Relaxed surfaces of Pd7Se4 (P21212)

Miller indices refer to the conventional cell with roughly a = 7.0 Å, b = 10.4 Å, c = 5.3 Å. A slab's termination, or an adsorbate's site, needn't be the most stable one. Unless it was free, the lattice is the bulk crystal's, which may come from another functional.

A (001) slab with CO added as an adsorbate (COPd28Se16), relaxed in RPBE with the first 25 atoms held:
46
Lattice="7.1709 0 0 0 10.5166 0 0 0 25.0506" pbc="T T F"
Se 3.585 0 5.985
Se 1.607 4.15 6.716
Se 5.564 6.367 6.716
Se 0 0 6.994
Pd 2.027 1.758 7.017
Pd 5.144 8.758 7.017
Pd 6.327 4.081 7.716
Pd 3.585 5.258 7.707
Pd 0.844 6.435 7.716
Pd 4.921 0.953 7.827
Pd 2.25 9.564 7.827
Pd 1.52 4.191 9.338
Pd 5.651 6.325 9.338
Pd 0 0 9.519
Se 6.001 2.379 9.527
Se 1.17 8.137 9.527
Pd 2.662 1.284 9.634
Pd 4.508 9.232 9.634
Se 3.585 5.258 10.379
Se 0 5.258 11.112
Pd 0.677 2.347 11.292
Pd 4.263 2.911 11.259
Pd 2.908 7.605 11.259
Pd 6.494 8.17 11.292
Se 3.585 0 11.439
Se 0.008 10.503 12.066
Pd 6.23 3.918 12.885
Se 2.373 2.956 13.013
Pd 0.932 6.499 12.991
Se 4.761 7.535 12.988
Pd 3.542 5.235 13.073
Pd 5.203 0.959 13.195
Pd 2.042 9.669 13.226
Pd 5.843 6.075 14.692
Pd 4.257 9.171 14.737
Pd 3.162 1.526 14.898
Pd 0.393 1.326 15.031
Pd 1.188 4.204 14.955
Pd 2.231 7.39 15.251
Pd 5.521 3.207 15.433
Se 3.696 5.099 15.613
Se 1.957 9.844 15.759
Se 5.281 0.667 15.914
Se 0.444 6.152 16.325
C 0.295 2.91 16.354
O 0.419 2.878 17.533

A (001) slab with H added as an adsorbate (HPd28Se16), relaxed in RPBE with the first 25 atoms held:
45
Lattice="7.1709 0 0 0 10.5166 0 0 0 25.0506" pbc="T T F"
Se 3.585 0 5.985
Se 1.607 4.15 6.716
Se 5.564 6.367 6.716
Se 0 0 6.994
Pd 2.027 1.758 7.017
Pd 5.144 8.758 7.017
Pd 6.327 4.081 7.716
Pd 3.585 5.258 7.707
Pd 0.844 6.435 7.716
Pd 4.921 0.953 7.827
Pd 2.25 9.564 7.827
Pd 1.52 4.191 9.338
Pd 5.651 6.325 9.338
Pd 0 0 9.519
Se 6.001 2.379 9.527
Se 1.17 8.137 9.527
Pd 2.662 1.284 9.634
Pd 4.508 9.232 9.634
Se 3.585 5.258 10.379
Se 0 5.258 11.112
Pd 0.677 2.347 11.292
Pd 4.263 2.911 11.259
Pd 2.908 7.605 11.259
Pd 6.494 8.17 11.292
Se 3.585 0 11.439
Se 0.016 10.507 12.014
Se 2.397 3.007 12.964
Pd 6.153 3.936 13.039
Pd 3.56 5.309 13.041
Pd 0.911 6.57 12.984
Se 4.784 7.652 13.015
Pd 1.996 9.62 13.122
Pd 5.219 0.818 13.195
Pd 6.853 9.004 14.531
Pd 3.058 1.365 14.687
Pd 1.311 4.273 14.811
Pd 5.834 6.301 14.762
Pd 4.005 9.119 14.805
Pd 0.302 1.417 14.909
Se 5.307 2.59 14.991
Pd 1.902 7.417 15.432
Se 3.53 5.547 15.573
H 0.901 2.809 15.684
Se 1.699 9.948 15.805
Se 0.315 5.823 16.463
